Relaxed structures: P63/mmc BaAgSb(0001) on F-43m InAs(111)A

6 cells of BaAgSb(0001) on 8 of InAs(111)A, with [01-10] along [10-1]; the film is strained by +2.6% and +2.6% in the plane and −2.0% along its normal. The learned potential PET-MAD placed the film on the substrate, for up to three pairs of terminations. DFT then relaxed up to 6 Å on each side of the interface, with the rest of the substrate held and the rest of the film rigid, and the same atoms of each slab alone.

The interface (30 Ag, 56 As, 30 Ba, 56 In and 30 Sb atoms), relaxed in r2SCAN+rVV10:
202
Lattice="8.6093 0 0 0 14.9118 0 0 0 60.48" pbc="T T F"
In 4.308 -0.001 7.082
In 0.003 7.455 7.082
As 0 2.475 8.112
As 4.304 9.931 8.112
As 4.303 2.349 8.59
As 2.045 6.272 8.588
As 6.577 6.274 8.591
As 8.608 9.805 8.59
As 2.273 13.73 8.591
As 6.349 13.728 8.588
In 0.004 0.141 9.287
In 2.021 3.648 9.289
In 6.585 3.646 9.284
In 4.309 7.597 9.287
In 2.281 11.102 9.284
In 6.326 11.104 9.289
In 0.009 7.454 9.931
In 4.314 14.909 9.931
As 2.155 3.73 11.988
As 6.456 3.729 11.986
As 4.305 7.451 11.986
As 2.151 11.185 11.986
As 6.46 11.186 11.988
As 0.001 14.907 11.986
As 4.305 0.002 12.42
As 0 7.458 12.42
In 2.152 1.243 12.946
In 6.457 1.243 12.946
In 0 4.971 12.946
In 4.305 4.971 12.946
In 2.152 8.698 12.946
In 6.457 8.698 12.946
In 0 12.427 12.946
In 4.305 12.427 12.946
As 2.152 1.243 15.582
As 6.457 1.243 15.582
As 0 4.971 15.582
As 4.305 4.971 15.582
As 2.152 8.698 15.582
As 6.457 8.698 15.582
As 0 12.427 15.582
As 4.305 12.427 15.582
In 0 2.485 16.461
In 4.305 2.485 16.461
In 2.152 6.213 16.461
In 6.457 6.213 16.461
In 0 9.941 16.461
In 4.305 9.941 16.461
In 2.152 13.669 16.461
In 6.457 13.669 16.461
As 0 2.485 19.097
As 4.305 2.485 19.097
As 2.152 6.213 19.097
As 6.457 6.213 19.097
As 0 9.941 19.097
As 4.305 9.941 19.097
As 2.152 13.669 19.097
As 6.457 13.669 19.097
In 0 0 19.975
In 4.305 0 19.975
In 2.152 3.728 19.975
In 6.457 3.728 19.975
In 0 7.456 19.975
In 4.305 7.456 19.975
In 2.152 11.184 19.975
In 6.457 11.184 19.975
As 0 0 22.611
As 4.305 0 22.611
As 2.152 3.728 22.611
As 6.457 3.728 22.611
As 0 7.456 22.611
As 4.305 7.456 22.611
As 2.152 11.184 22.611
As 6.457 11.184 22.611
In 2.152 1.243 23.49
In 6.457 1.243 23.49
In 0 4.971 23.49
In 4.305 4.971 23.49
In 2.152 8.698 23.49
In 6.457 8.698 23.49
In 0 12.427 23.49
In 4.305 12.427 23.49
As 2.176 1.07 26.105
As 6.516 1.301 26.131
As 4.177 4.979 26.131
As 8.602 4.981 26.093
As 6.509 8.654 26.136
As 2.221 8.807 26.143
As 4.306 12.418 26.107
As 8.51 12.457 26.138
In 4.259 2.445 26.876
In 0.155 2.496 26.933
In 6.396 6.141 26.948
In 2.05 6.337 27.019
In 0.017 9.978 27.026
In 4.434 9.981 27.089
In 2.127 13.487 27.108
In 6.361 13.736 27.066
As 4.254 2.229 29.554
As 0.533 2.472 29.562
In 6.635 3.214 29.635
As 6.165 5.843 29.559
As 1.906 6.668 29.635
As 4.779 9.877 29.693
As 0.047 10.119 29.697
As 1.905 13.291 29.716
As 6.346 14.056 29.665
In 2.683 4.2 30.151
In 8.009 7.68 30.253
In 2.505 10.837 30.585
In 6.59 11.616 30.576
In 3.952 14.604 30.639
Ba 4.287 7.403 31.535
Ba 0.028 0.085 31.553
Ba 8.538 4.825 31.855
Sb 7.253 7.504 33.438
Ag 5.717 9.933 33.408
Sb 7.192 12.318 33.438
Ag 1.466 12.41 33.37
Sb 2.914 4.82 33.458
Sb 2.845 9.96 33.485
Sb 2.995 14.848 33.488
Ag 5.802 14.819 33.488
Ag 1.498 7.434 33.562
Ag 1.499 2.359 33.697
Ag 5.735 4.904 33.659
Sb 7.165 2.407 33.764
Ba 4.344 7.44 35.737
Ba 0.023 9.926 35.681
Ba 4.341 12.366 35.667
Ba 0.031 14.789 35.748
Ba 4.345 2.388 35.752
Ba 0.042 4.916 35.828
Sb 1.473 2.422 37.986
Ag 7.212 2.422 37.986
Ag 2.908 4.908 37.986
Sb 5.777 4.908 37.986
Sb 1.473 7.393 37.986
Ag 7.212 7.393 37.986
Ag 2.908 9.878 37.986
Sb 5.777 9.878 37.986
Sb 1.473 12.364 37.986
Ag 7.212 12.364 37.986
Ag 2.908 14.849 37.986
Sb 5.777 14.849 37.986
Ba 4.343 2.422 40.241
Ba 0.038 4.908 40.241
Ba 4.343 7.393 40.241
Ba 0.038 9.878 40.241
Ba 4.343 12.364 40.241
Ba 0.038 14.849 40.241
Ag 1.473 2.422 42.497
Sb 7.212 2.422 42.497
Sb 2.908 4.908 42.497
Ag 5.777 4.908 42.497
Ag 1.473 7.393 42.497
Sb 7.212 7.393 42.497
Sb 2.908 9.878 42.497
Ag 5.777 9.878 42.497
Ag 1.473 12.364 42.497
Sb 7.212 12.364 42.497
Sb 2.908 14.849 42.497
Ag 5.777 14.849 42.497
Ba 4.343 2.422 44.752
Ba 0.038 4.908 44.752
Ba 4.343 7.393 44.752
Ba 0.038 9.878 44.752
Ba 4.343 12.364 44.752
Ba 0.038 14.849 44.752
Sb 1.473 2.422 47.008
Ag 7.212 2.422 47.008
Ag 2.908 4.908 47.008
Sb 5.777 4.908 47.008
Sb 1.473 7.393 47.008
Ag 7.212 7.393 47.008
Ag 2.908 9.878 47.008
Sb 5.777 9.878 47.008
Sb 1.473 12.364 47.008
Ag 7.212 12.364 47.008
Ag 2.908 14.849 47.008
Sb 5.777 14.849 47.008
Ba 4.317 2.424 49.232
Ba 4.317 7.394 49.232
Ba 4.317 12.365 49.232
Ba 0.066 4.912 49.321
Ba 0.066 9.883 49.321
Ba 0.066 14.853 49.321
Sb 7.199 2.428 51.447
Ag 5.843 4.912 51.362
Sb 7.199 7.399 51.447
Ag 5.843 9.882 51.362
Sb 7.199 12.369 51.447
Ag 5.843 14.853 51.362
Ag 1.39 2.424 51.608
Ag 1.39 7.394 51.608
Ag 1.39 12.365 51.608
Sb 2.916 4.911 51.656
Sb 2.916 9.882 51.656
Sb 2.916 14.853 51.656
Ba 4.467 2.426 53.382
Ba 4.467 7.397 53.382
Ba 4.467 12.368 53.382

The strained slab of P63/mmc BaAgSb(0001) alone (30 Ag, 30 Ba and 30 Sb atoms), relaxed in r2SCAN+rVV10:
90
Lattice="8.6093 0 0 0 14.9118 0 0 0 35.84" pbc="T T F"
Ba 0.141 4.904 7.075
Ba 0.142 9.875 7.075
Ba 0.141 14.846 7.075
Sb 7.203 2.419 8.77
Ag 5.707 4.904 8.813
Sb 7.203 7.39 8.77
Ag 5.707 9.875 8.813
Sb 7.203 12.36 8.77
Ag 5.707 14.845 8.813
Ag 1.523 2.419 9.042
Sb 2.896 4.904 8.978
Ag 1.523 7.39 9.042
Sb 2.896 9.875 8.979
Ag 1.523 12.361 9.041
Sb 2.896 14.846 8.978
Ba 4.365 2.419 11.096
Ba 4.365 7.389 11.096
Ba 4.365 12.36 11.097
Ba 0.02 4.904 11.209
Ba 0.019 9.875 11.208
Ba 0.019 14.845 11.207
Sb 1.469 2.418 13.409
Ag 7.209 2.418 13.409
Ag 2.904 4.903 13.409
Sb 5.774 4.903 13.409
Sb 1.469 7.388 13.409
Ag 7.209 7.388 13.409
Ag 2.904 9.874 13.409
Sb 5.774 9.874 13.409
Sb 1.469 12.359 13.409
Ag 7.209 12.359 13.409
Ag 2.904 14.844 13.409
Sb 5.774 14.844 13.409
Ba 4.339 2.418 15.665
Ba 0.034 4.903 15.665
Ba 4.339 7.388 15.665
Ba 0.034 9.874 15.665
Ba 4.339 12.359 15.665
Ba 0.034 14.844 15.665
Ag 1.469 2.418 17.92
Sb 7.209 2.418 17.92
Sb 2.904 4.903 17.92
Ag 5.774 4.903 17.92
Ag 1.469 7.388 17.92
Sb 7.209 7.388 17.92
Sb 2.904 9.874 17.92
Ag 5.774 9.874 17.92
Ag 1.469 12.359 17.92
Sb 7.209 12.359 17.92
Sb 2.904 14.844 17.92
Ag 5.774 14.844 17.92
Ba 4.339 2.418 20.175
Ba 0.034 4.903 20.175
Ba 4.339 7.388 20.175
Ba 0.034 9.874 20.175
Ba 4.339 12.359 20.175
Ba 0.034 14.844 20.175
Sb 1.469 2.418 22.431
Ag 7.209 2.418 22.431
Ag 2.904 4.903 22.431
Sb 5.774 4.903 22.431
Sb 1.469 7.388 22.431
Ag 7.209 7.388 22.431
Ag 2.904 9.874 22.431
Sb 5.774 9.874 22.431
Sb 1.469 12.359 22.431
Ag 7.209 12.359 22.431
Ag 2.904 14.844 22.431
Sb 5.774 14.844 22.431
Ba 4.313 2.419 24.655
Ba 0.062 4.907 24.744
Ba 4.313 7.39 24.655
Ba 0.062 9.878 24.744
Ba 4.313 12.36 24.655
Ba 0.062 14.849 24.744
Ag 5.84 4.907 26.786
Ag 5.84 9.878 26.786
Ag 5.84 14.848 26.786
Sb 7.195 2.424 26.87
Sb 7.195 7.394 26.87
Sb 7.195 12.365 26.87
Ag 1.386 2.419 27.031
Ag 1.386 7.39 27.031
Ag 1.386 12.36 27.031
Sb 2.913 4.907 27.079
Sb 2.913 9.877 27.079
Sb 2.913 14.848 27.079
Ba 4.463 2.422 28.805
Ba 4.463 7.392 28.805
Ba 4.463 12.363 28.805

The interface (30 Ag, 56 As, 30 Ba, 56 In and 30 Sb atoms), relaxed in r2SCAN+rVV10:
202
Lattice="8.6093 0 0 0 14.9118 0 0 0 60.48" pbc="T T F"
As 4.307 2.415 6.833
As 2.097 6.246 6.833
As 6.521 6.244 6.832
As 0.002 9.871 6.833
As 2.216 13.7 6.832
As 6.401 13.701 6.833
In 4.307 -0.001 7.998
In 2.574 3.971 8.009
In 6.053 3.959 8.001
In 4.309 6.977 8.001
In 0.003 7.455 7.998
In 1.748 11.415 8.001
In 6.879 11.426 8.009
In 0.004 14.433 8.001
As 0 0.017 10.593
As 2.136 3.714 10.599
As 6.473 3.715 10.597
As 0 7.451 10.628
As 4.305 7.473 10.593
As 2.168 11.17 10.597
As 6.441 11.17 10.599
As 4.305 14.907 10.628
In 2.167 1.229 11.481
In 6.443 1.23 11.481
In 4.304 4.97 11.492
In 8.608 4.984 11.482
In 2.138 8.686 11.481
In 6.472 8.685 11.481
In -0.001 12.426 11.492
In 4.303 12.439 11.482
As 2.152 1.243 14.117
As 6.457 1.243 14.117
As 0 4.971 14.117
As 4.305 4.971 14.117
As 2.152 8.698 14.117
As 6.457 8.698 14.117
As 0 12.427 14.117
As 4.305 12.427 14.117
In 0 2.485 14.996
In 4.305 2.485 14.996
In 2.152 6.213 14.996
In 6.457 6.213 14.996
In 0 9.941 14.996
In 4.305 9.941 14.996
In 2.152 13.669 14.996
In 6.457 13.669 14.996
As 0 2.485 17.632
As 4.305 2.485 17.632
As 2.152 6.213 17.632
As 6.457 6.213 17.632
As 0 9.941 17.632
As 4.305 9.941 17.632
As 2.152 13.669 17.632
As 6.457 13.669 17.632
In 0 0 18.51
In 4.305 0 18.51
In 2.152 3.728 18.51
In 6.457 3.728 18.51
In 0 7.456 18.51
In 4.305 7.456 18.51
In 2.152 11.184 18.51
In 6.457 11.184 18.51
As 0 0 21.147
As 4.305 0 21.147
As 2.152 3.728 21.147
As 6.457 3.728 21.147
As 0 7.456 21.147
As 4.305 7.456 21.147
As 2.152 11.184 21.147
As 6.457 11.184 21.147
In 2.152 1.243 22.025
In 6.457 1.243 22.025
In 0 4.971 22.025
In 4.305 4.971 22.025
In 2.152 8.698 22.025
In 6.457 8.698 22.025
In 0 12.427 22.025
In 4.305 12.427 22.025
As 2.152 1.243 24.661
As 6.457 1.243 24.661
As 0 4.971 24.661
As 4.305 4.971 24.661
As 2.152 8.698 24.661
As 6.457 8.698 24.661
As 0 12.427 24.661
As 4.305 12.427 24.661
In 0.004 9.947 25.399
In 4.312 2.475 25.511
In 2.152 13.659 25.524
In 8.602 2.501 25.553
In 2.161 6.19 25.609
In 6.445 6.187 25.591
In 4.3 9.963 25.634
In 6.439 13.68 25.589
As 5.003 2.702 27.965
As 8.531 9.826 27.994
As 8.541 2.802 28.191
As 2.136 13.693 28.195
As 6.351 5.725 28.279
As 6.354 13.703 28.309
In 8.545 0.238 28.351
As 2.193 6.037 28.41
In 8.413 7.256 28.387
As 4.227 10.078 28.429
In 4.452 7.472 28.582
In 2.555 3.161 28.665
In 4.248 0.352 28.974
In 1.826 11.22 29.201
In 6.568 11.193 29.225
As 3.046 1.651 30.954
As 8.314 10.733 31.206
In 5.343 3.111 31.416
Ba 1.63 8.233 31.381
Ba 0.533 3.703 31.502
Ba 1.152 13.919 31.679
Ag 6.753 8.782 33.468
Sb 8.218 6.371 33.585
Ag 6.627 13.843 33.643
Ag 2.468 1.405 33.662
Sb 3.934 8.809 33.713
Ag 2.497 11.24 33.691
Sb 8.173 11.393 33.724
Sb 8.113 1.343 33.773
Ag 6.686 3.92 33.792
Sb 3.835 13.754 33.831
Ag 2.469 6.294 33.883
Sb 3.812 3.892 34.001
Ba 5.276 1.348 35.947
Ba 5.367 6.402 35.93
Ba 1.021 8.796 35.945
Ba 5.269 11.294 35.917
Ba 0.95 3.821 35.989
Ba 1.028 13.857 35.995
Sb 2.43 1.372 38.213
Ag 8.17 1.372 38.213
Ag 3.865 3.857 38.213
Sb 6.735 3.857 38.213
Sb 2.43 6.342 38.213
Ag 8.17 6.342 38.213
Ag 3.865 8.828 38.213
Sb 6.735 8.828 38.213
Sb 2.43 11.313 38.213
Ag 8.17 11.313 38.213
Ag 3.865 13.798 38.213
Sb 6.735 13.798 38.213
Ba 5.3 1.372 40.469
Ba 0.996 3.857 40.469
Ba 5.3 6.342 40.469
Ba 0.996 8.828 40.469
Ba 5.3 11.313 40.469
Ba 0.996 13.798 40.469
Ag 2.43 1.372 42.724
Sb 8.17 1.372 42.724
Sb 3.865 3.857 42.724
Ag 6.735 3.857 42.724
Ag 2.43 6.342 42.724
Sb 8.17 6.342 42.724
Sb 3.865 8.828 42.724
Ag 6.735 8.828 42.724
Ag 2.43 11.313 42.724
Sb 8.17 11.313 42.724
Sb 3.865 13.798 42.724
Ag 6.735 13.798 42.724
Ba 5.3 1.372 44.98
Ba 0.996 3.857 44.98
Ba 5.3 6.342 44.98
Ba 0.996 8.828 44.98
Ba 5.3 11.313 44.98
Ba 0.996 13.798 44.98
Sb 2.43 1.372 47.235
Ag 8.17 1.372 47.235
Ag 3.865 3.857 47.235
Sb 6.735 3.857 47.235
Sb 2.43 6.342 47.235
Ag 8.17 6.342 47.235
Ag 3.865 8.828 47.235
Sb 6.735 8.828 47.235
Sb 2.43 11.313 47.235
Ag 8.17 11.313 47.235
Ag 3.865 13.798 47.235
Sb 6.735 13.798 47.235
Ba 5.275 1.373 49.459
Ba 1.023 3.861 49.548
Ba 5.275 6.344 49.459
Ba 1.023 8.832 49.548
Ba 5.275 11.314 49.459
Ba 1.023 13.802 49.548
Ag 6.801 3.861 51.59
Ag 6.801 8.832 51.59
Ag 6.801 13.802 51.59
Sb 8.157 1.377 51.674
Sb 8.157 6.348 51.674
Sb 8.157 11.319 51.674
Ag 2.348 1.373 51.836
Ag 2.348 6.344 51.836
Ag 2.348 11.314 51.836
Sb 3.874 3.861 51.883
Sb 3.874 8.831 51.883
Sb 3.874 13.802 51.883
Ba 5.425 1.376 53.609
Ba 5.425 6.346 53.609
Ba 5.425 11.317 53.609
